Relaxed structures from a DFT study of Si on N's site in YAl3N4 (Cm)

They can include metastable forms and reference structures, such as a clean host or a free molecule. Learned potentials proposed many of the starting structures, and made any amorphous part.

A periodic cell (Al27N35SiY9, charge -1), relaxed in r2SCAN:
72
Lattice="0 -9.8123 0 9.1326 0 5.0285 -8.6343 -4.9061 5.0669" pbc="T T T"
N 0.009 -8.087 1.355
N 0.092 -4.908 1.404
N 0.005 -1.728 1.351
Al 1.808 -4.907 2.126
Al 1.681 -7.971 2.164
Al 1.679 -1.841 2.163
Al -1.41 -8.154 2.506
Al -1.401 -4.907 2.507
Al -1.409 -1.659 2.507
N -1.247 -9.813 3.446
N 4.736 -4.907 3.449
N 4.92 -8.131 3.517
N -1.335 -6.528 3.534
N -1.334 -3.287 3.535
N 4.921 -1.686 3.518
N -4.659 -6.585 3.793
N -4.658 -3.219 3.793
N -4.642 -9.808 3.922
N 1.163 -8.117 4.009
N 1.206 -4.906 3.998
N 1.16 -1.696 4.009
Al -5.519 -4.904 4.106
Al -5.527 -11.439 4.42
Al -5.527 -8.18 4.421
Al 0.343 -9.813 4.476
Al 6.347 -4.906 4.468
Al 6.468 -8.158 4.561
Al 0.296 -6.525 4.554
Al 0.295 -3.289 4.553
Al 6.468 -1.655 4.564
Y 3.21 -8.214 4.879
Y 3.208 -1.599 4.877
Y -2.734 -9.813 5.044
Y 3.178 -4.907 5.015
Y -2.877 -13.157 5.144
Y -2.875 -6.471 5.143
Y -8.384 -4.908 5.167
N 3.343 -9.814 6.296
N 3.366 -6.611 6.261
N 3.364 -3.202 6.263
N -2.57 -11.458 6.384
N -2.57 -8.17 6.384
N 0.149 -13.035 6.537
N 0.084 -9.812 6.502
N 6.038 -8.191 6.508
N 0.15 -6.59 6.537
Si -5.677 -4.906 6.498
N -2.261 -4.908 6.455
N 6.005 -4.904 6.464
N 6.038 -1.62 6.509
N -5.846 -11.372 6.569
N -5.847 -8.252 6.569
Al 5.068 -6.589 7.029
Al 5.066 -3.22 7.03
Al -0.857 -11.452 7.133
Al 5.043 -9.811 7.079
Al -0.857 -8.173 7.133
Al -0.627 -4.906 7.224
Al 1.874 -9.812 7.43
Al 1.895 -6.607 7.396
Al 1.893 -3.205 7.398
Al -4.008 -11.446 7.545
Al -4.008 -8.18 7.545
Al -3.557 -4.908 7.736
N 1.942 -4.907 8.249
N 2.009 -11.428 8.441
N 2.01 -8.195 8.441
N -1.369 -11.411 9.012
N -1.368 -8.213 9.013
N -1.282 -4.907 9.097
Y 0.531 -11.4 10.074
Y 0.532 -8.229 10.073

A periodic cell (Al27N35SiY9, charge +1), relaxed in r2SCAN:
72
Lattice="0 -9.8123 0 9.1326 0 5.0285 -8.6343 -4.9061 5.0669" pbc="T T T"
Y 0.248 -9.816 0.152
N 0.063 -8.116 1.384
N 0.131 -4.908 1.407
N 0.061 -1.703 1.383
Al 1.845 -4.906 2.133
Al 1.737 -7.947 2.197
Al 1.735 -1.865 2.196
Al -1.371 -8.157 2.532
Al -1.382 -4.907 2.481
Al -1.372 -1.655 2.532
Al 5.365 -9.812 2.965
N 4.768 -4.907 3.436
N -1.246 -9.812 3.476
N -1.307 -6.504 3.516
N -1.308 -3.31 3.516
N 4.939 -8.106 3.576
N 4.941 -1.707 3.576
N -4.663 -6.569 3.82
N -4.661 -3.237 3.819
N -4.623 -9.809 3.938
N 1.168 -8.111 4.027
N 1.251 -4.905 4.005
N 1.164 -1.7 4.026
Al -5.589 -4.904 4.085
Al -5.515 -11.433 4.434
Al -5.515 -8.188 4.434
Al 0.352 -9.812 4.491
Al 0.318 -6.51 4.519
Al 6.368 -4.905 4.471
Al 0.317 -3.302 4.518
Al 6.47 -8.056 4.612
Al 6.472 -1.755 4.612
Y 3.21 -8.219 4.895
Y 3.208 -1.597 4.892
Y 3.226 -4.909 5.011
Y -8.561 -11.405 5.072
Y -2.728 -9.814 5.083
Y -8.56 -8.225 5.07
Y -2.851 -6.469 5.103
Y -2.849 -3.345 5.106
N 3.366 -9.816 6.309
N 3.382 -6.606 6.282
N -3.825 -4.908 6.302
N 3.38 -3.21 6.283
N -2.566 -11.5 6.39
N -2.567 -8.127 6.388
N 0.085 -9.811 6.509
N 6.077 -8.186 6.525
N 0.09 -6.569 6.505
Si -5.62 -4.905 6.523
N 6.017 -4.905 6.462
N 0.09 -3.243 6.506
N 6.08 -1.625 6.526
N -5.816 -11.368 6.567
N -5.817 -8.256 6.568
Al 5.088 -6.583 7.042
Al 5.088 -3.227 7.043
Al -0.861 -11.437 7.143
Al 5.066 -9.812 7.099
Al -0.861 -8.186 7.142
Al 1.91 -12.952 7.37
Al 1.883 -9.813 7.43
Al 1.911 -6.672 7.369
Al -0.127 -4.906 7.397
Al -4.002 -11.452 7.548
Al -4.002 -8.173 7.547
N 1.764 -4.906 8.168
N 2.015 -11.423 8.441
N 2.017 -8.202 8.44
N -1.39 -4.906 8.892
N -1.327 -11.397 9.025
N -1.326 -8.226 9.024

A periodic cell (Al27N35SiY9, charge +1, atomic moments summing to 1 μB), relaxed in r2SCAN:
72
Lattice="0 -9.8123 0 9.1326 0 5.0285 -8.6343 -4.9061 5.0669" pbc="T T T"
N 0.049 -8.141 1.329
N 0.049 -1.663 1.331
N 0.121 -4.9 1.389
Al 1.816 -4.905 2.136
Al 1.624 -7.922 2.231
Al 1.623 -1.893 2.23
Al -1.391 -8.167 2.498
Al -1.382 -4.905 2.485
Al -1.393 -1.642 2.5
N -1.242 -9.81 3.445
N 4.729 -4.906 3.436
N 4.879 -8.133 3.494
N -1.298 -6.533 3.495
N -1.296 -3.275 3.497
N 4.876 -1.677 3.491
N -4.659 -6.584 3.811
N -4.662 -3.231 3.817
N -4.641 -9.812 3.935
N 1.167 -11.498 4.031
N 1.165 -8.122 4.033
N 1.225 -4.904 3.996
Al -5.507 -4.912 4.077
Al -5.531 -11.44 4.404
Al -5.528 -8.185 4.398
Al 0.335 -9.81 4.501
Al 0.308 -6.515 4.549
Al 6.339 -4.905 4.466
Al 0.309 -3.296 4.55
Al 6.412 -8.082 4.587
Al 6.412 -1.729 4.586
Y 3.204 -8.212 4.918
Y 3.205 -1.61 4.922
Y -8.596 -11.4 5.046
Y 3.193 -4.91 5.019
Y -2.832 -13.125 5.088
Y -2.728 -9.815 5.055
Y -2.833 -6.503 5.088
Y -8.573 -4.904 5.058
N 3.351 -9.817 6.315
N 3.367 -6.602 6.288
N 3.366 -3.222 6.292
N -2.567 -11.466 6.385
N -2.568 -8.164 6.385
N -2.303 -4.909 6.385
N 0.08 -9.813 6.508
N 6.045 -8.186 6.507
N 0.142 -6.58 6.528
Si -5.639 -4.896 6.509
N 6.013 -4.905 6.465
N 0.144 -3.233 6.529
N 6.044 -1.629 6.507
N -5.845 -11.421 6.571
N -5.845 -8.2 6.575
Al 5.073 -6.579 7.038
Al 5.071 -3.236 7.042
Al -0.861 -11.449 7.134
Al 5.046 -9.813 7.093
Al -0.861 -8.177 7.132
Al -0.634 -4.908 7.122
Al 1.868 -9.815 7.433
Al 1.888 -6.608 7.406
Al 1.888 -3.212 7.41
Al -4.005 -11.443 7.536
Al -4.007 -8.182 7.535
Al -3.221 -4.904 7.928
N 1.921 -4.912 8.302
N 1.998 -11.432 8.442
N 1.999 -8.199 8.441
N -1.374 -11.412 9.019
N -1.376 -8.211 9.018
N -1.456 -4.907 9.012
Y 0.535 -8.214 10.072

A periodic cell (Al27N35SiY9, charge +3), relaxed in r2SCAN:
72
Lattice="0 -9.8123 0 9.1326 0 5.0285 -8.6343 -4.9061 5.0669" pbc="T T T"
Y 0.102 -9.814 0.079
N 0.107 -8.16 1.38
N 0.172 -4.905 1.39
N 0.1 -1.656 1.377
Al 1.849 -4.909 2.156
Al 1.646 -7.912 2.301
Al 1.634 -1.916 2.296
Al -1.366 -8.174 2.526
Al -1.355 -4.905 2.457
Al -1.368 -1.64 2.529
Al 5.361 -9.81 3.001
N 4.756 -4.904 3.411
N -1.238 -9.812 3.482
N -1.27 -6.513 3.484
N -1.273 -3.302 3.49
N 4.897 -8.115 3.576
N 4.895 -1.692 3.579
N -4.631 -6.57 3.821
N -4.637 -3.241 3.825
Al -5.595 -4.911 3.923
N -4.626 -9.809 3.957
N 1.268 -4.905 4.009
N 1.189 -11.493 4.071
N 1.191 -8.13 4.076
Al -5.509 -11.445 4.391
Al -5.507 -8.174 4.388
Al 0.34 -9.811 4.536
Al 0.327 -6.506 4.528
Al 6.367 -4.905 4.454
Al 0.324 -3.309 4.532
Al 6.439 -8.043 4.598
Al 6.439 -1.767 4.6
Y 3.231 -8.211 4.976
Y 3.244 -4.91 5.021
Y 3.226 -1.611 4.977
Y -8.571 -11.415 5.071
Y -2.727 -9.811 5.097
Y -8.574 -8.211 5.065
Y -2.8 -6.473 5.078
Y -2.806 -3.334 5.082
N 3.386 -6.578 6.333
Si -5.497 -4.891 6.329
N -3.802 -4.909 6.322
N 3.386 -3.243 6.335
N -2.573 -11.517 6.384
N 3.372 -9.818 6.359
N -2.576 -8.104 6.381
N 0.074 -9.811 6.521
N 6.09 -8.19 6.512
N 0.076 -6.574 6.486
N 6.039 -4.905 6.45
N 0.078 -3.238 6.489
N 6.093 -1.624 6.517
N -5.813 -11.478 6.591
N -5.815 -8.142 6.594
Al 5.12 -6.577 7.039
Al 5.12 -3.237 7.042
Al -0.871 -11.436 7.141
Al 5.08 -9.813 7.114
Al -0.875 -8.185 7.139
Al 1.875 -12.955 7.367
Al 1.873 -6.674 7.362
Al -0.146 -4.907 7.351
Al 1.867 -9.814 7.451
Al -3.991 -11.467 7.557
Al -3.993 -8.151 7.557
N 1.727 -4.909 8.172
N 2.001 -11.434 8.447
N 2.002 -8.193 8.444
N -1.421 -4.906 8.854
N -1.339 -11.406 9.018
N -1.341 -8.216 9.016

A periodic cell (Al27N35SiY9, charge +3, atomic moments summing to 1 μB), relaxed in r2SCAN:
72
Lattice="0 -9.8123 0 9.1326 0 5.0285 -8.6343 -4.9061 5.0669" pbc="T T T"
Y 0.048 -9.814 0.105
N 0.101 -8.142 1.367
N 0.157 -4.908 1.396
N 0.097 -1.676 1.365
Al 1.858 -4.907 2.128
Al 1.691 -7.886 2.223
Al 1.69 -1.925 2.219
Al -1.355 -8.163 2.523
Al -1.356 -4.907 2.472
Al -1.355 -1.65 2.525
Al 5.372 -9.813 3.014
N 4.753 -4.906 3.426
N -1.224 -9.812 3.462
N -1.279 -6.516 3.5
N -1.282 -3.299 3.502
N 4.877 -8.114 3.576
N 4.878 -1.699 3.577
Al -5.581 -4.906 3.842
N -4.657 -6.558 3.853
N -4.662 -3.251 3.853
N -4.615 -9.81 3.953
N 1.223 -8.131 4.021
N 1.265 -4.904 3.994
N 1.219 -1.679 4.017
Al -5.518 -11.428 4.429
Al -5.516 -8.193 4.428
Al 0.365 -9.811 4.497
Al 0.34 -6.513 4.507
Al 6.356 -4.905 4.457
Al 0.338 -3.3 4.508
Al 6.421 -8.028 4.602
Al 6.422 -1.785 4.604
Y 3.225 -8.194 4.992
Y 3.232 -4.909 5.022
Y 3.221 -1.623 4.989
Y -8.579 -11.409 5.066
Y -2.706 -9.813 5.085
Y -8.579 -8.221 5.064
Y -2.81 -6.46 5.097
Y -2.816 -3.35 5.099
N -3.796 -4.908 6.345
N -2.571 -11.512 6.382
N 3.375 -9.816 6.353
N -2.573 -8.112 6.381
N 3.382 -6.559 6.357
Si -5.491 -4.907 6.429
N 3.382 -3.257 6.357
N 0.082 -9.811 6.504
N 6.084 -8.182 6.52
N 0.09 -6.571 6.488
N 6.036 -4.904 6.466
N 0.093 -3.241 6.488
N 6.087 -1.63 6.522
N -5.806 -11.413 6.563
N -5.807 -8.211 6.563
Al -0.869 -11.435 7.136
Al 5.079 -9.813 7.118
Al -0.871 -8.188 7.135
Al 5.116 -6.575 7.054
Al 5.117 -3.236 7.055
Al 1.873 -12.942 7.387
Al 1.872 -9.812 7.446
Al 1.872 -6.682 7.385
Al -0.157 -4.907 7.357
Al -4.001 -11.453 7.547
Al -4.003 -8.172 7.546
N 1.725 -4.906 8.225
N 2.004 -11.42 8.454
N 2.006 -8.203 8.452
N -1.437 -4.906 8.859
N -1.349 -11.403 9.013
N -1.348 -8.22 9.013

A periodic cell (Al27N35SiY9, atomic moments summing to 0.5 μB), relaxed in r2SCAN:
72
Lattice="0 -9.8123 0 9.1326 0 5.0285 -8.6343 -4.9061 5.0669" pbc="T T T"
N 0.013 -8.115 1.339
N 0.015 -1.702 1.338
N 0.107 -4.907 1.393
Al 1.805 -4.911 2.137
Al 1.618 -7.964 2.209
Al 1.617 -1.864 2.207
Al -1.414 -8.167 2.498
Al -1.392 -4.91 2.496
Al -1.413 -1.653 2.499
N -1.25 -9.817 3.447
N 4.723 -4.911 3.438
N 4.902 -8.135 3.508
N -1.324 -6.538 3.514
N -1.32 -3.282 3.514
N 4.899 -1.685 3.506
N -4.665 -6.591 3.795
N -4.664 -3.235 3.803
N -4.652 -9.817 3.93
N 1.161 -8.131 4.024
N 1.212 -4.911 3.999
N 1.165 -1.689 4.021
Al -5.526 -4.917 4.062
Al -5.533 -11.452 4.4
Al -5.532 -8.184 4.398
Al 0.33 -9.817 4.496
Al 6.337 -4.912 4.462
Al 6.445 -8.146 4.563
Al 0.293 -6.526 4.554
Al 0.297 -3.297 4.553
Al 6.444 -1.675 4.562
Y 3.212 -8.221 4.896
Y 3.215 -1.608 4.903
Y 3.18 -4.916 5.018
Y -2.741 -9.819 5.05
Y -2.86 -6.476 5.122
Y -8.45 -4.912 5.115
Y -2.853 -3.348 5.121
N 3.339 -9.82 6.31
N 3.366 -6.617 6.271
N 3.367 -3.217 6.277
N -2.573 -11.469 6.379
N -2.574 -8.169 6.378
N -2.248 -4.912 6.423
N 0.075 -9.818 6.503
N 6.034 -8.199 6.505
N 0.146 -6.599 6.528
Si -5.608 -4.907 6.469
N 6.009 -4.911 6.462
N 0.148 -3.225 6.527
N 6.035 -1.627 6.506
N -5.851 -11.428 6.575
N -5.85 -8.204 6.576
Al 5.072 -6.593 7.027
Al 5.072 -3.233 7.032
Al -0.864 -11.457 7.129
Al 5.038 -9.819 7.085
Al -0.866 -8.179 7.129
Al -0.619 -4.912 7.195
Al 1.861 -9.82 7.431
Al 1.884 -6.619 7.389
Al 1.884 -3.21 7.393
Al -4.001 -11.453 7.545
Al -4 -8.181 7.545
Al -3.463 -4.909 7.769
N 1.922 -4.916 8.245
N 1.997 -11.439 8.441
N 1.998 -8.203 8.44
N -1.378 -11.418 9.01
N -1.382 -8.216 9.01
N -1.339 -4.912 9.066
Y 0.523 -11.401 10.07
Y 0.521 -8.228 10.067

A periodic cell (Al27N35SiY9, charge +2, atomic moments summing to 0.5 μB), relaxed in r2SCAN:
72
Lattice="0 -9.8123 0 9.1326 0 5.0285 -8.6343 -4.9061 5.0669" pbc="T T T"
Y 0.15 -9.817 0.097
N 0.091 -8.144 1.373
N 0.153 -4.909 1.394
N 0.088 -1.677 1.374
Al 1.853 -4.908 2.136
Al 1.694 -7.936 2.241
Al 1.692 -1.88 2.239
Al -1.363 -8.166 2.522
Al -1.366 -4.909 2.466
Al -1.364 -1.651 2.525
Al 5.366 -9.813 2.974
N 4.769 -4.906 3.421
N -1.237 -9.813 3.47
N -1.286 -6.511 3.497
N -1.288 -3.307 3.498
N 4.915 -8.111 3.565
N 4.917 -1.703 3.566
N -4.647 -6.568 3.821
N -4.647 -3.241 3.822
N -4.619 -9.81 3.943
N 1.187 -8.124 4.041
Al -5.591 -4.906 4.014
N 1.262 -4.907 4
N 1.183 -1.691 4.039
Al -5.506 -11.439 4.413
Al -5.507 -8.184 4.415
Al 0.351 -9.813 4.505
Al 0.328 -6.511 4.515
Al 6.372 -4.907 4.46
Al 0.326 -3.306 4.517
Al 6.449 -8.046 4.595
Al 6.452 -1.767 4.597
Y 3.225 -8.216 4.931
Y 3.221 -1.605 4.933
Y 3.238 -4.911 5.009
Y -8.564 -11.411 5.067
Y -2.72 -9.814 5.084
Y -8.563 -8.219 5.064
Y -2.822 -6.477 5.085
Y -2.822 -3.339 5.089
N 3.373 -9.818 6.334
N 3.388 -6.596 6.302
N -3.817 -4.91 6.304
N 3.388 -3.228 6.303
N -2.565 -11.51 6.382
N -2.566 -8.117 6.38
Si -5.56 -4.905 6.439
N 0.085 -9.814 6.508
N 6.088 -8.189 6.511
N 0.093 -6.573 6.489
N 6.03 -4.906 6.454
N 0.094 -3.245 6.492
N 6.091 -1.626 6.513
N -5.816 -11.42 6.575
N -5.817 -8.205 6.574
Al 5.105 -6.581 7.04
Al 5.106 -3.233 7.042
Al -0.86 -11.442 7.134
Al 5.078 -9.814 7.103
Al -0.861 -8.186 7.133
Al 1.902 -12.955 7.368
Al 1.878 -9.815 7.44
Al 1.902 -6.674 7.366
Al -0.131 -4.91 7.369
Al -3.996 -11.456 7.544
Al -3.995 -8.169 7.543
N 1.75 -4.908 8.17
N 2.014 -11.429 8.443
N 2.015 -8.2 8.441
N -1.408 -4.907 8.865
N -1.33 -11.403 9.013
N -1.33 -8.223 9.012

A periodic cell (Al27N35SiY9, charge +5), relaxed in r2SCAN:
72
Lattice="0 -9.8123 0 9.1326 0 5.0285 -8.6343 -4.9061 5.0669" pbc="T T T"
Y -0.054 -6.666 0.059
Y -0.051 -3.147 0.058
Y -1.69 -9.811 1.089
N 0.482 -8.447 1.27
N 0.201 -4.907 1.259
N 0.469 -1.364 1.268
Al 1.89 -4.907 2.041
Al 2.354 -8.055 2.221
Al 2.353 -1.755 2.215
Al -1.214 -4.907 2.433
Al -0.242 -8.138 2.958
Al -0.243 -1.673 2.959
N 4.441 -8.156 3.165
N 4.444 -1.661 3.168
N -0.957 -6.53 3.446
N 4.763 -4.907 3.379
N -0.957 -3.283 3.446
N -0.891 -9.811 3.456
N 6.838 -9.811 3.837
N -4.665 -9.81 3.879
N -4.568 -6.582 3.883
Al -5.358 -4.905 3.906
N -4.571 -3.226 3.886
N 1.338 -8.125 3.976
N 1.448 -4.905 3.983
N 1.34 -1.685 3.972
Al 6.116 -8.034 4.271
Al 6.117 -1.779 4.271
Al 6.352 -4.906 4.415
Al -5.534 -11.431 4.461
Al -5.532 -8.191 4.458
Al 0.532 -6.387 4.666
Al 0.532 -3.424 4.666
Al 0.646 -9.812 4.789
Y -2.634 -9.814 4.855
Y -2.623 -6.556 4.938
Y -2.624 -3.261 4.939
Y 3.286 -8.085 5.141
Y 3.351 -4.907 5.076
Y 3.285 -1.73 5.141
Si -7.377 -4.908 5.63
N 5.653 -8.253 6.177
N 5.656 -1.558 6.179
N -2.527 -11.418 6.269
N 3.011 -9.814 6.306
N -2.528 -8.211 6.268
N -2.435 -4.909 6.256
N -5.74 -8.251 6.449
N -5.739 -11.373 6.451
N 3.266 -6.454 6.534
N 6.064 -4.905 6.494
N 3.268 -3.359 6.536
N 0.076 -9.812 6.598
N 0.131 -6.519 6.595
N 0.134 -3.293 6.597
Al -0.884 -11.44 7.126
Al 4.697 -9.812 7.062
Al -0.885 -8.185 7.126
Al 5.085 -6.586 7.054
Al 5.086 -3.223 7.055
Al -0.816 -4.906 7.16
Al -4.005 -11.338 7.353
Al -4.006 -8.289 7.352
Al 1.788 -13.052 7.625
Al 1.739 -9.813 7.621
Al 1.787 -6.573 7.623
Al -3.505 -4.908 7.682
N 1.935 -11.441 8.578
N 1.935 -8.184 8.576
N 1.885 -4.906 8.88
N -1.466 -11.465 8.964
N -1.464 -8.16 8.964

A periodic cell (Al27N35SiY9, charge +4, atomic moments summing to 0.4 μB), relaxed in r2SCAN:
72
Lattice="0 -9.8123 0 9.1326 0 5.0285 -8.6343 -4.9061 5.0669" pbc="T T T"
Y -0.031 -6.67 0.058
Y -0.03 -3.138 0.058
Y -1.686 -9.813 1.104
N 0.481 -8.466 1.246
N 0.478 -1.345 1.248
N 0.21 -4.904 1.255
Al 1.895 -4.905 2.052
Al 2.382 -8.177 2.225
Al 2.383 -1.635 2.225
Al -1.22 -4.906 2.417
Al -0.224 -8.138 2.943
Al -0.225 -1.674 2.944
N 4.518 -8.121 3.215
N 4.514 -1.69 3.215
N -0.964 -6.53 3.427
N 4.776 -4.906 3.369
N -0.964 -3.282 3.43
N -0.884 -9.812 3.457
N -4.676 -9.811 3.901
N 6.865 -9.811 3.857
N -4.585 -6.568 3.892
N -4.585 -3.24 3.895
N 1.321 -8.115 4.003
N 1.44 -4.906 3.983
N 1.323 -1.697 4.001
Al -5.42 -4.905 4.095
Al 6.141 -8.028 4.291
Al 6.141 -1.783 4.291
Al 6.363 -4.905 4.414
Al -5.537 -11.448 4.472
Al -5.537 -8.175 4.471
Al 0.528 -6.396 4.656
Al 0.528 -3.417 4.655
Y -2.635 -9.814 4.849
Al 0.636 -9.811 4.784
Y -2.623 -6.551 4.934
Y -2.624 -3.265 4.937
Y 3.291 -8.101 5.126
Y 3.35 -4.909 5.055
Y 3.288 -1.714 5.128
Si -7.402 -4.907 5.516
N 5.668 -8.247 6.207
N 5.667 -1.567 6.207
N -2.529 -11.415 6.262
N 3.028 -9.814 6.323
N -2.53 -8.212 6.26
N -2.456 -4.909 6.273
N -5.746 -11.416 6.472
N -5.746 -8.207 6.471
N 3.255 -6.468 6.492
N 6.055 -4.905 6.484
N 3.257 -3.348 6.497
N 0.077 -9.812 6.599
N 0.109 -6.526 6.571
N 0.109 -3.287 6.572
Al -0.884 -11.44 7.121
Al 4.706 -9.812 7.079
Al -0.884 -8.185 7.12
Al 5.053 -6.569 7.064
Al 5.054 -3.243 7.066
Al -0.818 -4.907 7.173
Al -4.003 -11.346 7.36
Al -4.003 -8.279 7.359
Al 1.777 -13.071 7.591
Al 1.745 -9.813 7.621
Al 1.778 -6.556 7.588
Al -3.534 -4.905 7.705
N 1.939 -11.455 8.564
N 1.938 -8.172 8.563
N 1.789 -4.908 8.743
N -1.442 -11.458 8.967
N -1.442 -8.166 8.966

A periodic cell (Al27N35SiY9, charge -1), relaxed in r2SCAN:
72
Lattice="0 -9.8123 0 9.1326 0 5.0285 -8.6343 -4.9061 5.0669" pbc="T T T"
Y 0.089 -9.814 0.078
N 0.126 -8.13 1.344
N 0.158 -4.91 1.329
N 0.127 -1.687 1.339
N 2.633 -9.813 1.464
Al 1.799 -8.136 2.106
Al 1.848 -4.908 2.083
Al 1.799 -1.679 2.105
Al -1.345 -8.184 2.441
Al -1.342 -1.631 2.437
Al 4.311 -9.82 2.47
Al -1.289 -4.908 2.498
N -1.199 -9.815 3.418
N -1.155 -6.566 3.409
N 4.707 -4.913 3.408
N -1.153 -3.249 3.405
N 4.66 -8.189 3.487
N 4.65 -1.64 3.492
N -4.794 -13.065 3.89
N -4.787 -6.557 3.893
N 1.265 -4.906 3.947
N -4.607 -9.812 4.014
N 1.275 -8.179 3.953
N 1.272 -1.632 3.951
Al 6.324 -8.213 4.434
Al 6.31 -4.908 4.426
Al 6.323 -1.601 4.433
Al -5.552 -11.41 4.512
Al 0.398 -9.811 4.456
Al -5.549 -8.212 4.512
Al 0.395 -6.541 4.504
Al -5.513 -4.905 4.5
Al 0.394 -3.271 4.504
Y -2.809 -12.844 4.785
Y -2.805 -6.764 4.799
Y 9.093 -6.535 5.009
Y 3.196 -4.905 4.995
Y 9.094 -3.285 5.01
Y 3.166 -11.433 5.079
Y -2.656 -9.806 5.079
Y 3.173 -8.187 5.078
N 3.401 -6.522 6.341
Si -2.44 -4.896 6.336
N 3.403 -3.288 6.339
N -2.547 -11.452 6.407
N 3.359 -9.809 6.443
N -2.549 -8.167 6.414
N -5.815 -11.453 6.541
N 0.102 -9.811 6.5
N -5.815 -8.176 6.542
N 6.025 -8.182 6.506
N 0.32 -6.621 6.541
N 6.059 -4.906 6.505
N 0.323 -3.193 6.542
N 6.029 -1.628 6.506
Al -0.842 -11.492 7.122
Al -0.843 -8.132 7.124
Al 5.072 -6.536 7.071
Al 5.072 -3.276 7.067
Al 5.068 -9.811 7.158
Al -0.358 -4.906 7.239
Al -4.02 -11.481 7.516
Al 1.847 -9.812 7.505
Al -4.023 -8.154 7.52
Al 2.016 -6.593 7.543
Al 2.021 -3.224 7.545
N 1.944 -4.909 8.441
N 1.998 -11.408 8.517
N 1.999 -8.217 8.518
N -1.456 -11.461 8.992
N -1.457 -8.163 8.994
N -1.321 -4.904 9.071

A periodic cell (Al27N35SiY9, charge +1), relaxed in r2SCAN:
72
Lattice="0 -9.8123 0 9.1326 0 5.0285 -8.6343 -4.9061 5.0669" pbc="T T T"
N 0.097 -8.187 1.345
N 0.095 -1.624 1.343
N 0.167 -4.906 1.416
Al 1.864 -4.906 2.165
Al 1.653 -8.102 2.305
Al 1.651 -1.711 2.304
N 2.552 -9.815 2.503
Al -1.347 -8.178 2.511
Al -1.364 -4.908 2.478
Al -1.347 -1.637 2.512
N 4.779 -4.905 3.415
N 4.991 -1.665 3.449
N -1.204 -9.813 3.474
N 4.989 -8.143 3.452
N -1.293 -6.519 3.511
N -1.293 -3.297 3.511
N -4.544 -6.568 3.85
N -4.549 -3.245 3.846
N -4.637 -9.812 3.92
Al -5.513 -4.907 3.86
N 1.283 -4.907 4.025
N 1.158 -11.527 4.108
N 1.16 -8.099 4.11
Al -5.477 -11.472 4.395
Al -5.474 -8.153 4.396
Al 0.338 -6.502 4.539
Al 6.396 -4.904 4.462
Al 0.339 -3.312 4.54
Al 0.366 -9.813 4.552
Al 6.486 -8.082 4.578
Al 6.487 -1.727 4.576
Y 3.265 -8.226 4.844
Y 3.264 -1.585 4.84
Y -2.724 -9.81 5.026
Y -8.445 -4.904 5.026
Y 3.268 -4.907 5.045
Y -8.515 -11.422 5.085
Y -8.515 -8.204 5.084
Y -2.705 -6.398 5.211
Y -2.709 -3.408 5.207
Si -5.178 -4.909 6.173
N 3.383 -9.814 6.277
N 3.427 -6.635 6.287
N 3.426 -3.179 6.282
N -2.535 -11.477 6.357
N -2.536 -8.146 6.357
N 0.111 -9.811 6.542
N 6.1 -8.197 6.497
N 0.099 -6.581 6.507
N 6.049 -4.906 6.452
N 0.102 -3.229 6.508
N 6.101 -1.617 6.498
N -5.813 -11.509 6.611
N -5.815 -8.118 6.611
Al 5.143 -6.603 7.041
Al 5.141 -3.211 7.038
Al -0.832 -11.423 7.145
Al 5.076 -9.813 7.07
Al -0.832 -8.199 7.145
Al -0.588 -4.905 7.145
Al 1.886 -6.635 7.334
Al 1.887 -3.177 7.333
Al 1.924 -9.813 7.434
Al -3.977 -11.453 7.522
Al -3.979 -8.171 7.521
Al -3.127 -4.902 7.85
N 1.909 -4.906 8.133
N 2.043 -11.451 8.434
N 2.045 -8.175 8.433
N -1.301 -11.403 9.028
N -1.301 -8.218 9.028
N -1.369 -4.904 8.983

A periodic cell (Al27N35SiY9, charge +3), relaxed in r2SCAN:
72
Lattice="0 -9.8123 0 9.1326 0 5.0285 -8.6343 -4.9061 5.0669" pbc="T T T"
Y 0.049 -6.507 0.035
Y 0.049 -3.309 0.035
N 0.092 -8.133 1.379
N 0.179 -4.908 1.422
N 0.09 -1.681 1.378
Al 1.805 -8.151 2.121
Al 1.886 -4.906 2.12
Al 1.805 -1.659 2.12
Al -1.324 -11.434 2.527
Al -1.324 -8.193 2.526
Al -1.292 -4.907 2.521
N -1.145 -9.813 3.498
N 4.876 -8.167 3.491
N -1.279 -6.545 3.508
N 4.718 -4.906 3.473
N -1.277 -3.269 3.507
N 4.874 -1.642 3.49
N -4.659 -9.811 3.978
N 1.379 -8.163 3.997
N 1.284 -4.905 3.995
N 1.378 -1.645 3.994
N -4.69 -6.298 4.113
N -4.693 -3.511 4.115
Al 0.407 -6.575 4.442
Al 0.408 -3.235 4.44
Al -5.518 -11.484 4.539
Al 0.469 -9.811 4.523
Al -5.518 -8.141 4.539
Al 6.352 -4.905 4.487
Al 6.451 -8.107 4.587
Al 6.451 -1.702 4.585
Y -2.706 -9.812 5.032
Y 3.206 -4.909 5.04
Y 3.343 -8.107 5.077
Y 3.338 -1.711 5.077
Y -8.403 -4.906 5.151
Y -2.505 -6.387 5.343
Y -2.506 -3.42 5.339
Si -4.829 -4.904 5.373
N 3.373 -9.816 6.333
N 0.053 -12.969 6.426
N -2.569 -11.442 6.408
N -2.571 -8.181 6.408
N 0.051 -6.652 6.429
N -6.206 -4.906 6.38
N 0.134 -9.811 6.547
N -5.798 -11.469 6.556
N -5.799 -8.155 6.555
N 6.045 -8.188 6.568
N 3.447 -6.411 6.614
N 6.095 -4.907 6.554
N 3.45 -3.408 6.615
N 6.046 -1.623 6.57
Al -0.868 -11.37 7.166
Al 5.054 -9.812 7.161
Al -0.87 -8.253 7.166
Al 5.282 -6.562 7.192
Al 5.282 -3.25 7.192
Al -0.454 -4.905 7.257
Al 1.713 -12.924 7.389
Al 1.712 -6.702 7.389
Al -4.027 -11.455 7.533
Al 1.908 -9.814 7.497
Al -4.028 -8.17 7.533
Al -3.184 -4.904 7.849
Al 3.45 -4.908 7.988
N 1.573 -4.906 8.07
N 2.034 -11.45 8.483
N 2.034 -8.177 8.482
N -1.37 -11.407 9.045
N -1.371 -8.215 9.045
N -1.411 -4.906 9.039
